Relaxed structures: Pm-3m ScPt3(100) on Fd-3m CoCr2O4(100)

2 cells of ScPt3(100) on 1 of CoCr2O4(100), with [01-1] along [011]; the film is strained by +4.5% and +4.5% in the plane and −4.5% along its normal. The learned potential PET-MAD placed the film on the substrate, for up to three pairs of terminations. DFT then relaxed up to 6 Å on each side of the interface, with the rest of the substrate held and the rest of the film rigid, and the same atoms of each slab alone.

The interface (9 Co, 18 Cr, 36 O, 18 Pt and 6 Sc atoms), relaxed in r2SCAN+rVV10:
87
Lattice="5.8707 0 0 0 5.8707 0 0 0 43.2" pbc="T T F"
O 4.264 0.396 6.602
O 1.461 2.316 6.989
Cr 2.861 1.28 7.072
Co 5.339 0.039 8.072
Cr 1.395 2.934 8.793
O 2.88 4.177 8.923
O 2.974 1.539 9.006
O 5.774 4.269 9.016
O 5.75 1.637 9.153
Cr 4.267 2.959 9.241
Co 2.92 5.746 10.081
O 1.301 2.946 10.961
Cr 0.012 1.48 11.116
O 4.528 2.964 11.12
Cr 0.025 4.402 11.118
O 1.327 5.868 11.204
O 4.547 5.855 11.203
Co 2.854 2.935 12.155
O 0 1.339 13.103
O 0 4.532 13.103
Cr 1.468 0 13.194
Cr 4.403 0 13.194
O 2.935 1.339 13.284
O 2.935 4.532 13.284
Co 0 2.935 14.232
O 1.596 0 15.178
O 4.275 0 15.178
Cr 2.935 1.468 15.269
Cr 2.935 4.403 15.269
O 1.596 2.935 15.36
O 4.275 2.935 15.36
Co 0 0 16.307
O 2.935 1.596 17.254
Cr 1.468 2.935 17.345
Cr 4.403 2.935 17.345
O 2.935 4.275 17.254
O 0 1.596 17.436
O 0 4.275 17.436
Co 2.935 0 18.383
O 1.339 2.935 19.33
O 4.532 2.935 19.33
Cr 0 1.468 19.421
Cr 0 4.403 19.421
O 1.339 0 19.511
O 4.532 0 19.511
Co 2.936 2.925 20.474
O -0.001 1.323 21.388
O 5.865 4.542 21.387
Cr 4.399 0.007 21.509
Cr 1.452 5.864 21.504
O 2.908 1.314 21.584
O 2.926 4.539 21.615
Co 0.084 2.935 22.49
O 4.267 2.924 23.454
Cr 2.926 4.369 23.544
O 1.582 5.856 23.524
O 4.277 5.864 23.487
Cr 2.905 1.497 23.566
O 1.635 2.954 23.607
Co 0.027 5.82 24.708
Cr 5.083 2.382 25.163
O 3.384 1.674 25.425
O 5.418 4.141 25.569
Pt 0.391 1.147 27.117
Sc 3.375 1.036 27.257
Sc 0.572 4.118 27.26
Pt 3.392 4.12 27.294
Pt 1.965 2.571 29.085
Pt 4.915 2.588 29.094
Pt 1.96 5.538 29.138
Pt 4.937 5.526 29.147
Pt 0.534 1.124 30.996
Sc 3.458 1.137 31
Sc 0.51 4.041 31.003
Pt 3.453 4.049 31.005
Pt 1.99 2.589 32.855
Pt 4.926 2.59 32.855
Pt 1.991 5.525 32.855
Pt 4.925 5.524 32.855
Pt 0.522 1.119 34.727
Pt 3.458 4.054 34.727
Sc 3.462 1.122 34.799
Sc 0.527 4.057 34.799
Pt 1.993 2.587 36.526
Pt 4.931 2.59 36.526
Pt 1.996 5.525 36.526
Pt 4.929 5.522 36.526

The strained slab of Pm-3m ScPt3(100) alone (18 Pt and 6 Sc atoms), relaxed in r2SCAN+rVV10:
24
Lattice="5.8707 0 0 0 5.8707 0 0 0 22.4" pbc="T T F"
Pt 0.522 1.121 6.637
Sc 3.457 1.121 6.625
Sc 0.522 4.056 6.625
Pt 3.457 4.056 6.637
Pt 1.99 2.589 8.426
Pt 4.925 2.589 8.426
Pt 1.99 5.524 8.426
Pt 4.925 5.524 8.426
Pt 0.522 1.121 10.319
Sc 3.457 1.121 10.333
Sc 0.522 4.056 10.333
Pt 3.457 4.056 10.319
Pt 1.989 2.588 12.181
Pt 4.925 2.589 12.181
Pt 1.99 5.525 12.181
Pt 4.924 5.524 12.181
Pt 0.521 1.119 14.054
Sc 3.461 1.122 14.125
Sc 0.526 4.057 14.125
Pt 3.457 4.054 14.054
Pt 1.992 2.587 15.852
Pt 4.93 2.59 15.852
Pt 1.995 5.525 15.852
Pt 4.927 5.522 15.852

The interface (9 Co, 18 Cr, 36 O, 18 Pt and 6 Sc atoms), relaxed in r2SCAN+rVV10:
87
Lattice="5.8707 0 0 0 5.8707 0 0 0 43.2" pbc="T T F"
O 4.358 5.596 6.549
O 1.274 0.943 6.572
Cr 2.889 0.494 6.915
Co 5.846 0.055 7.607
O 2.992 1.593 8.663
O 2.875 4.175 8.714
O 0.007 4.242 8.84
O 5.824 1.663 8.922
Cr 1.483 2.883 8.859
Cr 4.352 2.994 8.913
Co 2.94 5.802 9.846
O 1.328 2.924 10.822
O 4.535 2.963 10.847
Cr 5.854 1.473 10.9
Cr 0.02 4.411 10.881
O 1.333 0.003 10.978
O 4.54 5.866 10.982
Co 2.923 2.937 11.957
O 0 1.339 12.883
O 0 4.532 12.883
Cr 1.468 0 12.974
Cr 4.403 0 12.974
O 2.935 1.339 13.065
O 2.935 4.532 13.065
Co 0 2.935 14.012
O 1.596 0 14.959
O 4.275 0 14.959
Cr 2.935 1.468 15.05
Cr 2.935 4.403 15.05
O 1.596 2.935 15.14
O 4.275 2.935 15.14
Co 0 0 16.087
O 2.935 1.596 17.034
O 2.935 4.275 17.034
Cr 1.468 2.935 17.125
Cr 4.403 2.935 17.125
O 0 1.596 17.216
O 0 4.275 17.216
Co 2.935 0 18.163
O 1.339 2.935 19.11
O 4.532 2.935 19.11
Cr 0 1.468 19.201
Cr 0 4.403 19.201
O 1.339 0 19.292
O 4.532 0 19.292
Co 2.933 2.926 20.256
O 5.866 1.33 21.179
O 5.86 4.53 21.178
Cr 4.404 0.001 21.301
Cr 1.456 5.858 21.281
O 2.928 1.323 21.397
O 2.946 4.535 21.378
Co 0.02 2.928 22.339
O 4.241 0.003 23.271
O 1.659 2.946 23.281
Cr 2.895 4.362 23.328
O 1.577 5.829 23.258
Cr 2.869 1.476 23.352
O 4.247 2.902 23.475
Co 5.856 5.841 24.428
O 0.408 1.611 25.302
Cr 4.878 2.747 25.285
O 5.148 4.538 25.664
Sc 1.037 1.677 27.195
Pt 0.958 4.678 27.231
Sc 3.799 4.834 27.22
Pt 3.793 1.837 27.253
Pt 2.328 0.287 29.125
Pt 5.275 0.327 29.086
Pt 5.29 3.244 29.085
Pt 2.341 3.283 29.11
Sc 0.853 1.79 30.994
Pt 3.773 1.779 30.977
Pt 0.842 4.712 31.005
Sc 3.816 4.704 30.993
Pt 2.326 0.308 32.848
Pt 5.262 0.309 32.848
Pt 2.327 3.244 32.848
Pt 5.261 3.244 32.848
Pt 3.793 1.774 34.72
Pt 0.858 4.709 34.72
Sc 0.862 1.777 34.792
Sc 3.798 4.712 34.792
Pt 2.329 0.307 36.519
Pt 5.267 0.309 36.518
Pt 2.332 3.245 36.518
Pt 5.264 3.242 36.519

The interface (9 Co, 18 Cr, 36 O, 18 Pt and 6 Sc atoms), relaxed in r2SCAN+rVV10:
87
Lattice="5.8707 0 0 0 5.8707 0 0 0 43.2" pbc="T T F"
O 1.274 0.943 6.579
O 4.358 5.596 6.556
Cr 2.889 0.494 6.922
Co 5.846 0.055 7.614
O 2.992 1.593 8.669
O 2.875 4.175 8.72
O 0.007 4.242 8.847
O 5.824 1.663 8.928
Cr 1.483 2.883 8.866
Cr 4.352 2.994 8.919
Co 2.94 5.802 9.852
O 1.328 2.924 10.829
Cr 5.854 1.473 10.906
O 4.535 2.963 10.853
Cr 0.02 4.411 10.888
O 1.333 0.003 10.985
O 4.54 5.866 10.989
Co 2.923 2.937 11.964
O 0 1.339 12.89
O 0 4.532 12.89
Cr 1.468 0 12.981
Cr 4.403 0 12.981
O 2.935 1.339 13.071
O 2.935 4.532 13.071
Co 0 2.935 14.018
O 1.596 0 14.965
O 4.275 0 14.965
Cr 2.935 1.468 15.056
O 1.596 2.935 15.147
O 4.275 2.935 15.147
Cr 2.935 4.403 15.056
Co 0 0 16.094
O 2.935 1.596 17.041
O 2.935 4.275 17.041
Cr 1.468 2.935 17.132
Cr 4.403 2.935 17.132
O 0 1.596 17.223
O 0 4.275 17.223
Co 2.935 0 18.17
O 1.339 2.935 19.117
O 4.532 2.935 19.117
Cr 0 1.468 19.207
Cr 0 4.403 19.207
O 1.339 0 19.298
O 4.532 0 19.298
Co 2.935 2.935 20.261
O 0.015 1.339 21.192
O 0.015 4.531 21.192
Cr 1.488 0 21.279
Cr 4.429 0 21.303
O 2.973 1.336 21.396
O 2.973 4.534 21.396
Co 0.036 2.935 22.398
O 1.653 0 23.226
Cr 2.931 1.499 23.349
O 1.717 2.935 23.266
Cr 2.931 4.371 23.349
O 4.262 5.87 23.267
O 4.29 2.935 23.605
Co 0.027 5.87 24.284
O 0.248 1.565 25.239
O 0.247 4.304 25.239
Cr 5.022 2.934 25.426
Pt 0.894 1.373 27.201
Pt 3.703 1.491 27.209
Pt 3.703 4.375 27.209
Pt 0.894 4.493 27.201
Sc 2.284 2.933 29.028
Pt 5.266 2.933 29.028
Sc 5.213 5.868 29.004
Pt 2.232 5.868 29.093
Pt 0.804 1.47 30.947
Pt 3.762 1.472 30.906
Pt 0.804 4.396 30.947
Pt 3.762 4.394 30.906
Sc 2.283 2.933 32.782
Pt 5.223 2.933 32.793
Pt 2.287 5.868 32.793
Sc 5.218 5.868 32.782
Pt 0.818 1.465 34.714
Pt 3.754 1.468 34.713
Pt 0.818 4.403 34.713
Pt 3.754 4.401 34.714
Pt 5.221 2.934 36.53
Pt 2.286 5.869 36.53
Sc 2.285 2.934 36.567
Sc 5.22 5.87 36.567

The strained slab of Pm-3m ScPt3(100) alone (18 Pt and 6 Sc atoms), relaxed in r2SCAN+rVV10:
24
Lattice="5.8707 0 0 0 5.8707 0 0 0 22.4" pbc="T T F"
Pt 0.898 1.463 6.541
Pt 3.833 1.463 6.54
Pt 0.898 4.398 6.541
Pt 3.834 4.398 6.541
Sc 2.365 2.93 8.294
Pt 5.301 2.93 8.348
Pt 2.366 5.865 8.348
Sc 5.3 5.866 8.294
Pt 0.898 1.461 10.219
Pt 3.833 1.463 10.219
Pt 0.898 4.398 10.219
Pt 3.834 4.396 10.219
Sc 2.363 2.929 12.068
Pt 5.303 2.93 12.08
Pt 2.367 5.865 12.08
Sc 5.298 5.865 12.068
Pt 0.898 1.462 14
Pt 3.834 1.465 14
Pt 0.898 4.4 14
Pt 3.834 4.397 14
Pt 5.301 2.931 15.817
Pt 2.366 5.866 15.817
Sc 2.365 2.931 15.854
Sc 5.3 5.867 15.854
